Relaxed structures: P6/mmm BaAg5(11-21) on I-42m Cu2ZnGeS4(001)

1 cell of BaAg5(11-21) on 2 of Cu2ZnGeS4(001), with [2-1-1-3] along [110]; the film is strained by +4.3% and −2.5% in the plane and −0.5% along its normal. The learned potential PET-MAD placed the film on the substrate, for up to three pairs of terminations. DFT then relaxed up to 6 Å on each side of the interface, with the rest of the substrate held and the rest of the film rigid, and the same atoms of each slab alone.

The interface (25 Ag, 5 Ba, 20 Cu, 10 Ge, 40 S and 10 Zn atoms), relaxed in r2SCAN+rVV10:
110
Lattice="5.2623 5.2623 0 -5.2623 5.2623 0 0 0 50.4" pbc="T T F"
Cu -2.64 5.267 6.601
Cu 2.623 5.267 6.601
S 1.218 1.538 6.858
S -1.231 3.737 6.858
S 1.218 6.801 6.858
S -1.231 8.999 6.858
Zn -0.003 0.003 8.191
Ge -2.634 2.635 8.236
Ge 2.628 2.635 8.236
Zn -0.003 5.266 8.191
S -3.903 3.926 9.589
S 1.359 3.926 9.589
S -1.363 6.61 9.589
S 3.899 6.61 9.589
Cu 0.004 2.632 10.866
Cu -2.63 5.265 10.892
Cu 2.632 5.265 10.892
Cu 0.004 7.895 10.866
S 1.276 1.276 12.185
S -1.276 3.986 12.185
S 3.986 3.986 12.185
S 1.276 6.538 12.185
Ge 0 0 13.531
Zn -2.631 2.631 13.531
Zn 2.631 2.631 13.531
Ge 0 5.262 13.531
S -1.276 1.276 14.877
S -3.986 3.986 14.877
S 1.276 3.986 14.877
S -1.276 6.538 14.877
Cu 0 2.631 16.176
Cu -2.631 5.262 16.176
Cu 2.631 5.262 16.176
Cu 0 7.894 16.176
S 1.355 1.355 17.476
S -1.355 3.907 17.476
S 3.907 3.907 17.476
S 1.355 6.617 17.476
Zn 0 0 18.821
Ge -2.631 2.631 18.821
Ge 2.631 2.631 18.821
Zn 0 5.262 18.821
S -1.355 1.355 20.167
S -3.907 3.907 20.167
S 1.355 3.907 20.167
S -1.355 6.617 20.167
Cu 0 2.631 21.466
Cu -2.631 5.262 21.466
Cu 2.631 5.262 21.466
Cu 0 7.894 21.466
S 1.276 1.276 22.766
S -1.276 3.986 22.766
S 3.986 3.986 22.766
S 1.276 6.538 22.766
Ge 0 0 24.111
Zn -2.631 2.631 24.111
Zn 2.631 2.631 24.111
Ge 0 5.262 24.111
S -1.276 1.276 25.457
S -3.986 3.986 25.457
S 1.276 3.986 25.457
S -1.276 6.538 25.457
Cu 0.004 2.631 26.751
Cu 2.646 5.246 26.762
Cu -2.637 5.27 26.764
Cu 0.013 7.88 26.76
S -1.325 3.936 28.043
S 1.352 1.368 28.054
S 1.353 6.583 28.06
S -1.322 9.173 28.059
Ge -2.602 2.628 29.361
Ge 2.634 2.65 29.416
Zn -5.229 5.255 29.42
Zn -0.022 5.282 29.461
S -1.26 1.444 30.734
S 1.369 9.105 30.73
S 1.366 3.957 30.833
S -1.434 6.567 30.827
Cu 2.278 5.811 31.895
Cu -2.432 4.872 32.235
Ag -0.934 2.808 33.146
Ag 1.225 8.03 33.184
Ba -2.41 8.082 33.288
Ag 0.033 5.419 33.359
Ag -4.876 5.469 33.456
Ag 2.794 6.12 34.49
Ag 0.11 1.802 35.717
Ba -2.459 4.322 35.725
Ag 0.187 7.055 35.705
Ag 1.036 4.403 35.81
Ag -0.724 9.66 35.78
Ag -2.476 7.72 36.927
Ag 0.151 3.275 38.18
Ag -4.234 5.906 38.18
Ag -0.726 5.906 38.18
Ba 2.782 5.906 38.18
Ag 0.151 8.537 38.18
Ag -2.48 4.049 39.416
Ag -0.775 2.144 40.597
Ag 0.145 4.76 40.59
Ba -2.48 7.425 40.581
Ag 1.078 7.408 40.599
Ag 0.159 10.022 40.589
Ag 2.781 5.565 41.869
Ag 0.249 0.996 42.958
Ag 1.055 3.667 43.026
Ag 0.05 6.258 42.958
Ag -0.754 8.927 43.022
Ba -2.482 3.55 43.253
Ag -2.481 6.937 43.851

The strained slab of P6/mmm BaAg5(11-21) alone (25 Ag and 5 Ba atoms), relaxed in r2SCAN+rVV10:
30
Lattice="5.2623 5.2623 0 -5.2623 5.2623 0 0 0 24" pbc="T T F"
Ba 2.825 2.87 6.619
Ag -0.724 2.936 6.782
Ag 1.114 8.2 6.783
Ag 0.167 0.261 6.9
Ag 0.224 5.522 6.902
Ag 2.827 6.309 8.011
Ag 0.194 1.775 9.237
Ba -2.434 4.399 9.186
Ag 1.156 4.386 9.244
Ag 0.198 7.038 9.236
Ag -0.764 9.648 9.243
Ag -2.435 7.697 10.372
Ag 0.197 3.273 11.66
Ag -4.188 5.904 11.66
Ag -0.68 5.904 11.66
Ba 2.828 5.904 11.66
Ag 0.197 8.535 11.66
Ag -2.434 4.047 12.896
Ag -0.729 2.142 14.078
Ag 0.192 4.758 14.07
Ba -2.434 7.423 14.061
Ag 1.125 7.406 14.08
Ag 0.205 10.02 14.069
Ag 2.828 5.563 15.35
Ag 0.295 0.995 16.438
Ag 0.096 6.256 16.438
Ag 1.102 3.665 16.506
Ag -0.708 8.925 16.503
Ba -2.436 3.548 16.734
Ag -2.434 6.935 17.331

The interface (25 Ag, 5 Ba, 20 Cu, 10 Ge, 40 S and 10 Zn atoms), relaxed in r2SCAN+rVV10:
110
Lattice="5.2623 5.2623 0 -5.2623 5.2623 0 0 0 50.4" pbc="T T F"
Cu -2.64 5.267 6.605
Cu 2.623 5.267 6.605
S 1.218 1.538 6.863
S -1.231 3.737 6.862
S 1.218 6.801 6.863
S -1.231 8.999 6.862
Zn -0.003 0.003 8.195
Ge -2.634 2.635 8.24
Ge 2.628 2.635 8.24
Zn -0.003 5.266 8.195
S -3.903 3.926 9.593
S 1.359 3.926 9.593
S -1.363 6.61 9.593
S 3.899 6.61 9.593
Cu 0.004 2.632 10.87
Cu -2.63 5.265 10.896
Cu 2.632 5.265 10.896
Cu 0.004 7.895 10.87
S 1.276 1.276 12.19
S -1.276 3.986 12.19
S 3.986 3.986 12.19
S 1.276 6.538 12.19
Ge 0 0 13.535
Zn -2.631 2.631 13.535
Zn 2.631 2.631 13.535
Ge 0 5.262 13.535
S -1.276 1.276 14.881
S -3.986 3.986 14.881
S 1.276 3.986 14.881
S -1.276 6.538 14.881
Cu 0 2.631 16.18
Cu -2.631 5.262 16.18
Cu 2.631 5.262 16.18
Cu 0 7.894 16.18
S 1.355 1.355 17.48
S -1.355 3.907 17.48
S 3.907 3.907 17.48
S 1.355 6.617 17.48
Zn 0 0 18.825
Ge -2.631 2.631 18.825
Ge 2.631 2.631 18.825
Zn 0 5.262 18.825
S -1.355 1.355 20.171
S -3.907 3.907 20.171
S 1.355 3.907 20.171
S -1.355 6.617 20.171
Cu 0 2.631 21.47
Cu -2.631 5.262 21.47
Cu 2.631 5.262 21.47
Cu 0 7.894 21.47
S 1.276 1.276 22.77
S -1.276 3.986 22.77
S 3.986 3.986 22.77
S 1.276 6.538 22.77
Ge 0 0 24.116
Zn -2.631 2.631 24.116
Zn 2.631 2.631 24.116
Ge 0 5.262 24.116
S -1.276 1.276 25.461
S -3.986 3.986 25.461
S 1.276 3.986 25.461
S -1.276 6.538 25.461
Cu -2.64 5.273 26.748
Cu -0.011 2.649 26.769
Cu 2.638 5.251 26.761
Cu 0.011 7.88 26.76
S 1.359 1.367 28.047
S -1.34 3.965 28.057
S 1.337 6.576 28.06
S -1.355 9.146 28.051
Ge -2.632 2.639 29.337
Zn -5.209 5.208 29.366
Ge -2.62 7.875 29.428
Zn -0.059 5.327 29.509
S -1.209 1.476 30.636
S 1.25 8.994 30.706
S 1.393 3.959 30.772
S -1.424 6.645 30.933
Cu -2.428 4.828 31.848
Cu 2.721 5.394 31.851
Ag -1.943 2.421 33.079
Ba 1.582 2.353 33.384
Ag -3.861 4.179 34.005
Ag -1.16 4.937 34.088
Ag 4.074 5.068 34.078
Ag 1.414 5.84 34.056
Ag -0.433 7.635 35.186
Ba -2.307 2.379 36.361
Ag 2.832 3.999 36.364
Ag -2.434 6.006 36.354
Ag 0.248 5.043 36.479
Ag 0.257 10.205 36.458
Ag 0.976 2.363 37.637
Ag -0.855 4.11 38.84
Ag -3.486 4.987 38.84
Ag 1.776 4.987 38.84
Ag 4.407 5.864 38.84
Ba -0.855 7.618 38.84
Ag 2.568 7.617 40.09
Ag 0.644 5.924 41.24
Ag 0.642 9.312 41.237
Ba 0.643 2.355 41.266
Ag -2.003 4.976 41.266
Ag 3.26 5.001 41.266
Ag -1.236 7.617 42.49
Ag -0.475 4.99 43.618
Ag 4.785 4.982 43.617
Ag 2.102 4.011 43.685
Ag -3.157 5.96 43.687
Ba 2.183 7.618 43.841

The strained slab of P6/mmm BaAg5(11-21) alone (25 Ag and 5 Ba atoms), relaxed in r2SCAN+rVV10:
30
Lattice="5.2623 5.2623 0 -5.2623 5.2623 0 0 0 24" pbc="T T F"
Ag -1.955 2.381 6.626
Ba 1.512 2.381 7.201
Ag -3.887 4.16 7.487
Ag 1.375 5.866 7.486
Ag -1.215 4.897 7.571
Ag 4.046 5.127 7.573
Ag -0.486 7.643 8.665
Ba -2.377 2.38 9.844
Ag 2.863 4.053 9.889
Ag 0.266 5.04 9.938
Ag -2.4 5.967 9.887
Ag 0.266 10.243 9.938
Ag 0.961 2.378 11.078
Ag -0.864 4.132 12.332
Ag -3.495 5.009 12.332
Ag 1.767 5.009 12.332
Ag 4.398 5.886 12.332
Ba -0.864 7.64 12.332
Ag 2.559 7.639 13.582
Ag 0.635 5.946 14.733
Ag 0.633 9.334 14.729
Ba 0.635 2.377 14.758
Ag -2.012 4.998 14.758
Ag 3.251 5.023 14.759
Ag -1.245 7.639 15.982
Ag -0.484 5.013 17.11
Ag 4.776 5.004 17.109
Ag 2.093 4.033 17.177
Ag -3.166 5.982 17.179
Ba 2.174 7.64 17.333
